Relaxed structures from a DFT study of SiMeCl3 adsorbed on Ru(0001), with a quarter layer of O in hcp hollows (2×2)

They can include metastable forms and reference structures, such as a clean host or a free molecule. Learned potentials proposed many of the starting structures, and made any amorphous part.

A slab (CCl3H3O4Ru64Si), relaxed in r2SCAN+rVV10 with the first 32 atoms held:
76
Lattice="10.788 0 0 -5.394 9.3427 0 0 0 28" pbc="T T F"
Ru 0 1.557 5
Ru 2.697 1.557 5
Ru 5.394 1.557 5
Ru 8.091 1.557 5
Ru -1.349 3.893 5
Ru 1.349 3.893 5
Ru 4.045 3.893 5
Ru 6.743 3.893 5
Ru -2.697 6.229 5
Ru 0 6.229 5
Ru 2.697 6.229 5
Ru 5.394 6.229 5
Ru -4.045 8.564 5
Ru -1.349 8.564 5
Ru 1.349 8.564 5
Ru 4.045 8.564 5
Ru 1.349 0.779 7.126
Ru 4.045 0.779 7.126
Ru 6.743 0.779 7.126
Ru 9.44 0.779 7.126
Ru 0 3.114 7.126
Ru 2.697 3.114 7.126
Ru 5.394 3.114 7.126
Ru 8.091 3.114 7.126
Ru -1.349 5.45 7.126
Ru 1.349 5.45 7.126
Ru 4.045 5.45 7.126
Ru 6.743 5.45 7.126
Ru -2.697 7.786 7.126
Ru 0 7.786 7.126
Ru 2.697 7.786 7.126
Ru 5.394 7.786 7.126
Ru 0.008 1.553 9.216
Ru 5.4 1.554 9.214
Ru -2.691 6.225 9.213
Ru 2.704 6.225 9.214
Ru 2.702 1.53 9.277
Ru 8.096 1.528 9.27
Ru -1.321 3.905 9.271
Ru 1.326 3.907 9.273
Ru 4.07 3.901 9.278
Ru 6.716 3.908 9.269
Ru 0.005 6.199 9.273
Ru 5.399 6.199 9.273
Ru -4.018 8.574 9.271
Ru -1.373 8.58 9.268
Ru 1.377 8.575 9.27
Ru 4.02 8.579 9.267
Ru 2.689 3.111 11.313
Ru 8.091 3.114 11.265
Ru -0.012 3.205 11.348
Ru 0 7.787 11.266
Ru 5.393 7.787 11.265
Ru 1.429 0.718 11.358
Ru 3.974 0.722 11.356
Ru 6.828 0.73 11.362
Ru 9.361 0.736 11.36
Ru 5.407 3.202 11.356
Ru -1.266 5.402 11.364
Ru 1.266 5.416 11.357
Ru 4.136 5.413 11.357
Ru 6.667 5.407 11.364
Ru -2.696 7.87 11.36
Ru 2.697 7.876 11.361
O 0.007 1.56 12.491
O 5.399 1.554 12.488
O -2.691 6.226 12.5
O 2.703 6.227 12.489
Cl 2.897 3.268 13.896
H -0.524 2.79 14.418
Cl 1.756 0.295 14.928
Si 1.692 2.289 15.308
C 0.003 2.996 15.35
H 0.061 4.075 15.503
H -0.55 2.551 16.18
Cl 2.662 2.643 17.063

A slab (CCl3H3O4Ru64Si), relaxed in r2SCAN+rVV10 with the first 32 atoms held:
76
Lattice="10.788 0 0 -5.394 9.3427 0 0 0 28" pbc="T T F"
Ru 0 1.557 5
Ru 2.697 1.557 5
Ru 5.394 1.557 5
Ru 8.091 1.557 5
Ru -1.349 3.893 5
Ru 1.349 3.893 5
Ru 4.045 3.893 5
Ru 6.743 3.893 5
Ru -2.697 6.229 5
Ru 0 6.229 5
Ru 2.697 6.229 5
Ru 5.394 6.229 5
Ru -4.045 8.564 5
Ru -1.349 8.564 5
Ru 1.349 8.564 5
Ru 4.045 8.564 5
Ru 1.349 0.779 7.126
Ru 4.045 0.779 7.126
Ru 6.743 0.779 7.126
Ru 9.44 0.779 7.126
Ru 0 3.114 7.126
Ru 2.697 3.114 7.126
Ru 5.394 3.114 7.126
Ru 8.091 3.114 7.126
Ru -1.349 5.45 7.126
Ru 1.349 5.45 7.126
Ru 4.045 5.45 7.126
Ru 6.743 5.45 7.126
Ru -2.697 7.786 7.126
Ru 0 7.786 7.126
Ru 2.697 7.786 7.126
Ru 5.394 7.786 7.126
Ru 0.008 1.553 9.216
Ru 5.4 1.554 9.214
Ru -2.691 6.225 9.213
Ru 2.704 6.225 9.214
Ru 2.702 1.53 9.277
Ru 8.096 1.527 9.27
Ru -1.322 3.905 9.27
Ru 1.326 3.907 9.273
Ru 4.07 3.901 9.278
Ru 6.716 3.908 9.269
Ru 0.005 6.199 9.273
Ru 5.399 6.199 9.274
Ru -4.018 8.574 9.271
Ru -1.373 8.58 9.268
Ru 1.377 8.575 9.271
Ru 4.021 8.579 9.267
Ru 2.688 3.111 11.314
Ru 8.09 3.114 11.265
Ru -0.013 3.204 11.347
Ru 0 7.787 11.265
Ru 5.393 7.786 11.265
Ru 1.429 0.718 11.357
Ru 3.975 0.722 11.356
Ru 6.828 0.73 11.363
Ru 9.361 0.736 11.361
Ru 5.407 3.202 11.356
Ru -1.267 5.402 11.363
Ru 1.266 5.416 11.356
Ru 4.135 5.412 11.357
Ru 6.667 5.407 11.364
Ru -2.695 7.87 11.359
Ru 2.697 7.876 11.362
O 0.007 1.561 12.492
O 5.399 1.553 12.488
O -2.691 6.226 12.5
O 2.703 6.226 12.489
Cl 2.882 3.239 13.892
H -0.254 3.551 14.239
Cl 1.699 0.274 14.883
H -0.856 2.188 15.187
Si 1.582 2.273 15.233
C -0.112 2.985 15.163
H -0.263 3.651 16.012
Cl 2.454 2.636 17.039

A slab (CCl3H3O4Ru64Si), relaxed in r2SCAN+rVV10 with the first 32 atoms held:
76
Lattice="10.788 0 0 -5.394 9.3427 0 0 0 28" pbc="T T F"
Ru 0 1.557 5
Ru 2.697 1.557 5
Ru 5.394 1.557 5
Ru 8.091 1.557 5
Ru -1.349 3.893 5
Ru 1.349 3.893 5
Ru 4.045 3.893 5
Ru 6.743 3.893 5
Ru -2.697 6.229 5
Ru 0 6.229 5
Ru 2.697 6.229 5
Ru 5.394 6.229 5
Ru -4.045 8.564 5
Ru -1.349 8.564 5
Ru 1.349 8.564 5
Ru 4.045 8.564 5
Ru 1.349 0.779 7.126
Ru 4.045 0.779 7.126
Ru 6.743 0.779 7.126
Ru 9.44 0.779 7.126
Ru 0 3.114 7.126
Ru 2.697 3.114 7.126
Ru 5.394 3.114 7.126
Ru 8.091 3.114 7.126
Ru -1.349 5.45 7.126
Ru 1.349 5.45 7.126
Ru 4.045 5.45 7.126
Ru 6.743 5.45 7.126
Ru -2.697 7.786 7.126
Ru 0 7.786 7.126
Ru 2.697 7.786 7.126
Ru 5.394 7.786 7.126
Ru 0.008 1.553 9.213
Ru 5.401 1.553 9.215
Ru -2.69 6.225 9.213
Ru 2.704 6.224 9.213
Ru 2.703 1.532 9.28
Ru 8.096 1.527 9.27
Ru -1.321 3.903 9.272
Ru 1.324 3.908 9.271
Ru 4.07 3.9 9.28
Ru 6.716 3.908 9.269
Ru 0.006 6.199 9.272
Ru 5.4 6.198 9.273
Ru -4.016 8.574 9.273
Ru -1.374 8.58 9.27
Ru 1.377 8.575 9.271
Ru 4.021 8.579 9.266
Ru 2.687 3.119 11.314
Ru 8.09 3.114 11.265
Ru 0 7.786 11.266
Ru 5.393 7.787 11.265
Ru 1.432 0.717 11.355
Ru 3.976 0.726 11.357
Ru 6.828 0.73 11.364
Ru 9.363 0.734 11.36
Ru -0.012 3.2 11.351
Ru 5.406 3.201 11.357
Ru -1.266 5.402 11.362
Ru 1.266 5.416 11.356
Ru 4.141 5.408 11.355
Ru 6.67 5.406 11.363
Ru -2.696 7.871 11.364
Ru 2.698 7.876 11.358
O 0.015 1.544 12.488
O 5.399 1.554 12.494
O -2.687 6.223 12.5
O 2.715 6.225 12.477
Cl 2.786 3.037 13.94
H -0.742 3.559 14.189
H -0.295 2.043 14.991
C -0.297 3.128 15.09
Si 1.397 3.773 15.34
Cl 1.425 5.799 15.293
H -0.899 3.42 15.954
Cl 2.18 3.135 17.107

A slab (CCl3H3O4Ru64Si), relaxed in r2SCAN+rVV10 with the first 32 atoms held:
76
Lattice="10.788 0 0 -5.394 9.3427 0 0 0 28" pbc="T T F"
Ru 0 1.557 5
Ru 2.697 1.557 5
Ru 5.394 1.557 5
Ru 8.091 1.557 5
Ru -1.349 3.893 5
Ru 1.349 3.893 5
Ru 4.045 3.893 5
Ru 6.743 3.893 5
Ru -2.697 6.229 5
Ru 0 6.229 5
Ru 2.697 6.229 5
Ru 5.394 6.229 5
Ru -4.045 8.564 5
Ru -1.349 8.564 5
Ru 1.349 8.564 5
Ru 4.045 8.564 5
Ru 1.349 0.779 7.126
Ru 4.045 0.779 7.126
Ru 6.743 0.779 7.126
Ru 9.44 0.779 7.126
Ru 0 3.114 7.126
Ru 2.697 3.114 7.126
Ru 5.394 3.114 7.126
Ru 8.091 3.114 7.126
Ru -1.349 5.45 7.126
Ru 1.349 5.45 7.126
Ru 4.045 5.45 7.126
Ru 6.743 5.45 7.126
Ru -2.697 7.786 7.126
Ru 0 7.786 7.126
Ru 2.697 7.786 7.126
Ru 5.394 7.786 7.126
Ru 5.406 1.546 9.226
Ru 0.001 1.553 9.233
Ru -1.328 3.89 9.228
Ru 6.725 3.904 9.249
Ru -2.695 6.236 9.224
Ru 0.013 6.212 9.249
Ru 2.7 6.217 9.226
Ru -4.059 8.581 9.232
Ru -1.338 8.585 9.239
Ru 2.708 1.528 9.261
Ru 8.101 1.537 9.273
Ru 1.335 3.909 9.266
Ru 4.076 3.904 9.28
Ru 5.401 6.206 9.277
Ru 1.365 8.542 9.283
Ru 4.02 8.563 9.268
Ru 8.096 3.124 11.248
Ru 6.824 0.724 11.328
Ru 2.703 3.107 11.295
Ru -0.006 3.219 11.314
Ru 5.415 3.203 11.344
Ru -1.348 5.39 11.29
Ru 1.251 5.373 11.337
Ru 6.772 5.434 11.35
Ru -0.044 7.747 11.32
Ru -2.709 7.828 11.253
Ru 5.411 7.777 11.304
Ru 1.421 0.747 11.365
Ru 9.35 0.728 11.394
Ru 4.005 0.757 11.388
Ru 4.153 5.37 11.358
Ru 2.695 7.827 11.404
O -0.037 1.651 12.439
O 5.512 1.574 12.474
O 2.673 6.089 12.463
O -2.512 5.29 13.079
Cl 2.727 1.664 13.316
Cl 4.203 8.451 13.329
Si -2.464 6.921 13.396
Cl -0.319 7.433 13.819
H 6.467 6.991 14.971
C -3.28 7.318 15.01
H -3.259 8.393 15.198
H -2.775 6.801 15.828

A slab (CCl3H3O4Ru64Si), relaxed in r2SCAN+rVV10 with the first 32 atoms held:
76
Lattice="10.788 0 0 -5.394 9.3427 0 0 0 28" pbc="T T F"
Ru 0 1.557 5
Ru 2.697 1.557 5
Ru 5.394 1.557 5
Ru 8.091 1.557 5
Ru -1.349 3.893 5
Ru 1.349 3.893 5
Ru 4.045 3.893 5
Ru 6.743 3.893 5
Ru -2.697 6.229 5
Ru 0 6.229 5
Ru 2.697 6.229 5
Ru 5.394 6.229 5
Ru -4.045 8.564 5
Ru -1.349 8.564 5
Ru 1.349 8.564 5
Ru 4.045 8.564 5
Ru 1.349 0.779 7.126
Ru 4.045 0.779 7.126
Ru 6.743 0.779 7.126
Ru 9.44 0.779 7.126
Ru 0 3.114 7.126
Ru 2.697 3.114 7.126
Ru 5.394 3.114 7.126
Ru 8.091 3.114 7.126
Ru -1.349 5.45 7.126
Ru 1.349 5.45 7.126
Ru 4.045 5.45 7.126
Ru 6.743 5.45 7.126
Ru -2.697 7.786 7.126
Ru 0 7.786 7.126
Ru 2.697 7.786 7.126
Ru 5.394 7.786 7.126
Ru 0.007 1.553 9.214
Ru 5.4 1.554 9.214
Ru -2.691 6.225 9.213
Ru 2.705 6.224 9.215
Ru 2.702 1.532 9.278
Ru 8.096 1.528 9.271
Ru -1.32 3.904 9.273
Ru 1.325 3.905 9.273
Ru 4.072 3.902 9.276
Ru 6.717 3.907 9.268
Ru 0.003 6.199 9.271
Ru 5.4 6.2 9.271
Ru -4.017 8.575 9.274
Ru -1.375 8.58 9.269
Ru 1.377 8.575 9.27
Ru 4.02 8.579 9.267
Ru 2.696 3.123 11.312
Ru 8.09 3.114 11.266
Ru 1.264 5.415 11.348
Ru 0 7.786 11.265
Ru 5.393 7.787 11.265
Ru 1.426 0.72 11.357
Ru 3.976 0.723 11.356
Ru 6.828 0.729 11.362
Ru 9.362 0.734 11.361
Ru -0.012 3.203 11.357
Ru 5.408 3.204 11.356
Ru -1.266 5.403 11.364
Ru 4.139 5.41 11.357
Ru 6.67 5.407 11.359
Ru -2.697 7.873 11.364
Ru 2.695 7.875 11.36
O 0.005 1.553 12.489
O 5.4 1.555 12.488
O -2.692 6.225 12.5
O 2.699 6.221 12.491
Cl 2.678 2.867 13.892
H 1.357 6.069 14.412
Cl 4.656 5.363 14.931
Si 2.904 4.406 15.302
C 1.435 5.499 15.338
H 0.534 4.897 15.472
H 1.525 6.191 16.179
Cl 3.087 3.39 17.058

A slab (CCl3H3O4Ru64Si), relaxed in rev-vdW-DF2 with the first 32 atoms held:
76
Lattice="10.8452 0 0 -5.4226 9.3922 0 0 0 28.1484" pbc="T T F"
Ru 0 1.565 5.027
Ru 2.711 1.565 5.027
Ru 5.423 1.565 5.027
Ru 8.134 1.565 5.027
Ru -1.356 3.914 5.027
Ru 1.356 3.914 5.027
Ru 4.066 3.914 5.027
Ru 6.779 3.914 5.027
Ru -2.711 6.262 5.027
Ru 0 6.262 5.027
Ru 2.711 6.262 5.027
Ru 5.423 6.262 5.027
Ru -4.066 8.609 5.027
Ru -1.356 8.609 5.027
Ru 1.356 8.609 5.027
Ru 4.066 8.609 5.027
Ru 1.356 0.783 7.164
Ru 4.066 0.783 7.164
Ru 6.779 0.783 7.164
Ru 9.49 0.783 7.164
Ru 0 3.131 7.164
Ru 2.711 3.131 7.164
Ru 5.423 3.131 7.164
Ru 8.134 3.131 7.164
Ru -1.356 5.479 7.164
Ru 1.356 5.479 7.164
Ru 4.066 5.479 7.164
Ru 6.779 5.479 7.164
Ru -2.711 7.827 7.164
Ru 0 7.827 7.164
Ru 2.711 7.827 7.164
Ru 5.423 7.827 7.164
Ru 2.716 1.54 9.324
Ru 8.138 1.538 9.316
Ru 0.007 1.561 9.266
Ru 5.428 1.562 9.265
Ru -1.33 3.925 9.317
Ru 1.335 3.927 9.321
Ru 4.089 3.922 9.325
Ru 6.753 3.928 9.316
Ru 0.004 6.234 9.32
Ru 5.426 6.234 9.319
Ru -2.706 6.258 9.265
Ru 2.718 6.258 9.265
Ru -4.042 8.62 9.318
Ru -1.379 8.624 9.315
Ru 1.382 8.62 9.317
Ru 4.044 8.623 9.313
Ru 8.134 3.131 11.326
Ru 0 7.828 11.328
Ru 5.421 7.828 11.327
Ru 1.434 0.724 11.416
Ru 3.998 0.728 11.415
Ru 6.863 0.735 11.422
Ru 9.413 0.742 11.42
Ru 2.703 3.127 11.377
Ru -0.013 3.218 11.408
Ru 5.436 3.217 11.414
Ru -1.275 5.432 11.424
Ru 1.274 5.447 11.416
Ru 4.156 5.443 11.416
Ru 6.705 5.437 11.423
Ru -2.711 7.91 11.419
Ru 2.71 7.915 11.421
O 0.007 1.567 12.56
O 5.428 1.561 12.554
O -2.706 6.259 12.566
O 2.717 6.26 12.556
Cl 2.947 3.294 13.96
H -0.485 2.761 14.544
Cl 1.831 0.301 15.045
Si 1.761 2.309 15.412
C 0.055 3.006 15.467
H 0.105 4.097 15.587
H -0.48 2.575 16.326
Cl 2.77 2.691 17.155

A slab (CCl3H3O4Ru64Si), relaxed in vdW-DF2 with the first 32 atoms held:
76
Lattice="11.1785 0 0 -5.5893 9.6809 0 0 0 29.0136" pbc="T T F"
Ru 0 1.613 5.181
Ru 2.795 1.613 5.181
Ru 5.589 1.613 5.181
Ru 8.384 1.613 5.181
Ru -1.398 4.034 5.181
Ru 1.398 4.034 5.181
Ru 4.191 4.034 5.181
Ru 6.987 4.034 5.181
Ru -2.795 6.455 5.181
Ru 0 6.455 5.181
Ru 2.795 6.455 5.181
Ru 5.589 6.455 5.181
Ru -4.191 8.874 5.181
Ru -1.398 8.874 5.181
Ru 1.398 8.874 5.181
Ru 4.191 8.874 5.181
Ru 1.398 0.807 7.384
Ru 4.191 0.807 7.384
Ru 6.987 0.807 7.384
Ru 9.782 0.807 7.384
Ru 0 3.227 7.384
Ru 2.795 3.227 7.384
Ru 5.589 3.227 7.384
Ru 8.384 3.227 7.384
Ru -1.398 5.647 7.384
Ru 1.398 5.647 7.384
Ru 4.191 5.647 7.384
Ru 6.987 5.647 7.384
Ru -2.795 8.068 7.384
Ru 0 8.068 7.384
Ru 2.795 8.068 7.384
Ru 5.589 8.068 7.384
Ru 0.007 1.61 9.543
Ru 5.594 1.611 9.543
Ru -2.789 6.451 9.542
Ru 2.8 6.451 9.542
Ru 2.799 1.583 9.614
Ru 8.388 1.58 9.608
Ru -1.367 4.048 9.608
Ru 1.371 4.05 9.611
Ru 4.219 4.045 9.617
Ru 6.956 4.051 9.605
Ru 0.004 6.42 9.61
Ru 5.593 6.42 9.609
Ru -4.161 8.887 9.607
Ru -1.426 8.892 9.603
Ru 1.429 8.888 9.608
Ru 4.163 8.892 9.603
Ru 2.788 3.225 11.703
Ru 8.383 3.227 11.667
Ru -0.001 8.069 11.668
Ru 5.587 8.069 11.666
Ru 1.491 0.741 11.771
Ru 4.107 0.746 11.771
Ru 7.085 0.751 11.78
Ru 9.691 0.757 11.777
Ru -0.011 3.331 11.767
Ru 5.599 3.33 11.772
Ru -1.302 5.592 11.78
Ru 1.303 5.605 11.773
Ru 4.294 5.6 11.773
Ru 6.9 5.598 11.779
Ru -2.795 8.166 11.774
Ru 2.794 8.171 11.778
O 0.01 1.615 12.906
O 5.592 1.61 12.897
O 2.801 6.449 12.898
O -2.788 6.452 12.908
Cl 2.966 3.411 14.662
H -0.348 2.454 15.126
Cl 2.188 0.222 15.525
Si 1.91 2.207 16.046
C 0.112 2.679 16.089
H 0.011 3.744 16.303
H -0.395 2.11 16.871
Cl 2.823 2.543 17.876

A slab (CCl3H3O4Ru64Si), relaxed in rev-vdW-DF2 with the first 32 atoms held:
76
Lattice="10.8452 0 0 -5.4226 9.3922 0 0 0 28.1484" pbc="T T F"
Ru 0 1.565 5.027
Ru 2.711 1.565 5.027
Ru 5.423 1.565 5.027
Ru 8.134 1.565 5.027
Ru -1.356 3.914 5.027
Ru 1.356 3.914 5.027
Ru 4.066 3.914 5.027
Ru 6.779 3.914 5.027
Ru -2.711 6.262 5.027
Ru 0 6.262 5.027
Ru 2.711 6.262 5.027
Ru 5.423 6.262 5.027
Ru -4.066 8.609 5.027
Ru -1.356 8.609 5.027
Ru 1.356 8.609 5.027
Ru 4.066 8.609 5.027
Ru 1.356 0.783 7.164
Ru 4.066 0.783 7.164
Ru 6.779 0.783 7.164
Ru 9.49 0.783 7.164
Ru 0 3.131 7.164
Ru 2.711 3.131 7.164
Ru 5.423 3.131 7.164
Ru 8.134 3.131 7.164
Ru -1.356 5.479 7.164
Ru 1.356 5.479 7.164
Ru 4.066 5.479 7.164
Ru 6.779 5.479 7.164
Ru -2.711 7.827 7.164
Ru 0 7.827 7.164
Ru 2.711 7.827 7.164
Ru 5.423 7.827 7.164
Ru 2.721 1.538 9.308
Ru 8.142 1.546 9.32
Ru 0.002 1.561 9.283
Ru 5.433 1.555 9.275
Ru -1.336 3.911 9.278
Ru 1.341 3.929 9.313
Ru 4.096 3.925 9.326
Ru 6.762 3.924 9.298
Ru 0.011 6.246 9.298
Ru 5.429 6.24 9.325
Ru -2.709 6.268 9.272
Ru 2.714 6.251 9.275
Ru -4.081 8.626 9.28
Ru -1.343 8.63 9.287
Ru 1.37 8.588 9.331
Ru 4.044 8.608 9.315
Ru 8.139 3.139 11.31
Ru -2.722 7.87 11.311
Ru 6.86 0.73 11.389
Ru 1.427 0.751 11.424
Ru 4.029 0.763 11.446
Ru 2.716 3.126 11.356
Ru -0.007 3.236 11.376
Ru 5.443 3.219 11.403
Ru -1.357 5.422 11.351
Ru 1.263 5.404 11.396
Ru 4.169 5.401 11.416
Ru 6.81 5.468 11.408
Ru -0.043 7.79 11.384
Ru 5.441 7.817 11.367
Ru 9.399 0.736 11.451
Ru 2.708 7.871 11.462
O 5.542 1.584 12.543
O -0.038 1.659 12.508
O 2.687 6.127 12.534
O -2.528 5.325 13.147
Cl 2.742 1.684 13.375
Cl 4.235 8.489 13.391
Si -2.486 6.972 13.469
Cl -0.317 7.488 13.88
H 6.507 7.054 15.077
C -3.283 7.366 15.106
H -3.239 8.447 15.304
H -2.771 6.827 15.917

A slab (CCl3H3O4Ru64Si), relaxed in vdW-DF2 with the first 32 atoms held:
76
Lattice="11.1785 0 0 -5.5893 9.6809 0 0 0 29.0136" pbc="T T F"
Ru 0 1.613 5.181
Ru 2.795 1.613 5.181
Ru 5.589 1.613 5.181
Ru 8.384 1.613 5.181
Ru -1.398 4.034 5.181
Ru 1.398 4.034 5.181
Ru 4.191 4.034 5.181
Ru 6.987 4.034 5.181
Ru -2.795 6.455 5.181
Ru 0 6.455 5.181
Ru 2.795 6.455 5.181
Ru 5.589 6.455 5.181
Ru -4.191 8.874 5.181
Ru -1.398 8.874 5.181
Ru 1.398 8.874 5.181
Ru 4.191 8.874 5.181
Ru 1.398 0.807 7.384
Ru 4.191 0.807 7.384
Ru 6.987 0.807 7.384
Ru 9.782 0.807 7.384
Ru 0 3.227 7.384
Ru 2.795 3.227 7.384
Ru 5.589 3.227 7.384
Ru 8.384 3.227 7.384
Ru -1.398 5.647 7.384
Ru 1.398 5.647 7.384
Ru 4.191 5.647 7.384
Ru 6.987 5.647 7.384
Ru -2.795 8.068 7.384
Ru 0 8.068 7.384
Ru 2.795 8.068 7.384
Ru 5.589 8.068 7.384
Ru 0.004 1.606 9.56
Ru 2.804 1.584 9.599
Ru 5.599 1.601 9.553
Ru 8.391 1.586 9.607
Ru -1.377 4.03 9.562
Ru 4.222 4.05 9.618
Ru 6.967 4.048 9.583
Ru 1.38 4.054 9.602
Ru 0.009 6.434 9.589
Ru 2.799 6.445 9.551
Ru 5.601 6.427 9.613
Ru -2.791 6.464 9.562
Ru -4.203 8.889 9.563
Ru -1.387 8.896 9.575
Ru 1.414 8.851 9.625
Ru 4.166 8.87 9.603
Ru 8.385 3.229 11.644
Ru 7.091 0.739 11.743
Ru 2.798 3.223 11.698
Ru -0.015 3.349 11.726
Ru -1.383 5.573 11.713
Ru -0.047 8.033 11.725
Ru -2.805 8.136 11.674
Ru 5.61 8.059 11.706
Ru 1.483 0.761 11.768
Ru 4.14 0.78 11.792
Ru 9.673 0.752 11.79
Ru 5.619 3.334 11.755
Ru 1.279 5.566 11.752
Ru 4.323 5.562 11.773
Ru 7.007 5.626 11.764
Ru 2.792 8.129 11.809
O -0.037 1.698 12.825
O 5.709 1.631 12.867
O 2.772 6.314 12.853
O -2.582 5.617 13.55
Cl 2.831 1.818 13.848
Si -2.544 7.256 13.908
Cl 4.514 8.65 13.883
Cl -0.355 7.76 14.353
H 6.746 7.374 15.494
C -3.379 7.658 15.543
H -3.314 8.729 15.747
H -2.894 7.107 16.352
